Relaxed point defects in Zr5C3N2 (R-3m)

Each is one defect in a periodic cell, named by the atoms that it adds and removes. Nearby atoms may have rearranged, and its site needn't be the most stable one. Unless it was free, the lattice is the bulk crystal's, which may come from another functional.

One interstitial Ga atom (C21GaN14Zr35), relaxed in r2SCAN with the lattice free:
71
Lattice="-8.2969 -2.8741 0 14.9344 -2.8741 0 24.8907 -4.7902 13.56" pbc="T T T"
Zr -5.03 -2.88 0.027
Zr 4.98 -2.877 0.034
Zr 11.647 -2.922 0.027
Zr 8.323 -2.829 0.027
Zr 6.649 -5.435 0.143
Zr -1.936 -3.026 0.143
Zr 1.93 -3.043 0.143
C 8.304 -4.755 1.446
C 11.582 -4.808 1.446
C 0.002 -1.919 1.361
C 9.988 -1.942 1.446
C 4.986 -4.786 1.461
C 3.324 -1.927 1.461
C 6.63 -1.917 1.461
Zr -0.002 -3.836 2.717
Zr 9.958 -3.835 2.736
Zr 13.278 -3.831 2.717
Zr 16.598 -3.837 2.717
Zr 3.354 -3.868 2.767
Zr 6.651 -3.789 2.767
Zr 19.869 -3.848 2.767
N 9.954 -5.76 4.104
N 13.291 -5.741 4.089
N 16.58 -5.744 4.089
N 4.98 -2.877 4.109
N 8.293 -2.869 4.104
N 11.627 -2.876 4.104
N 14.938 -2.894 4.089
Zr 8.3 -4.792 5.443
Zr 11.616 -4.792 5.443
Zr 24.893 -4.794 5.443
Zr 4.987 -4.797 5.465
Zr 14.936 -4.793 5.478
Zr 18.248 -4.797 5.465
Zr 21.574 -4.784 5.465
C 14.939 -6.699 6.766
C 18.258 -6.698 6.777
C 21.562 -6.712 6.777
C 9.958 -3.835 6.75
C 13.284 -3.842 6.766
C 16.586 -3.837 6.766
C 19.922 -3.843 6.777
Zr 9.955 -5.793 8.051
Zr 16.592 -5.766 8.124
Zr 19.914 -5.751 8.121
Zr 6.654 -5.747 8.124
Zr 13.266 -5.74 8.124
Zr 23.198 -5.727 8.051
Zr 26.589 -5.733 8.051
N 23.204 -7.679 9.436
N 26.577 -7.687 9.436
N 16.6 -7.636 9.436
N 19.904 -7.668 9.489
N 14.936 -4.793 9.49
N 18.259 -4.784 9.489
N 21.58 -4.801 9.489
Zr 24.892 -6.709 10.365
Zr 14.94 -6.698 10.864
Zr 18.254 -6.68 10.872
Zr 21.549 -6.724 10.872
Zr 28.218 -6.718 10.864
Zr 31.519 -6.711 10.864
Zr 19.94 -3.848 10.872
C 24.899 -8.61 12.144
C 23.243 -5.764 12.144
C 26.536 -5.753 12.144
C 28.247 -8.662 12.166
C 31.544 -8.575 12.166
C 19.914 -5.751 12.177
C 29.821 -5.764 12.166
Ga 24.892 -6.709 12.783
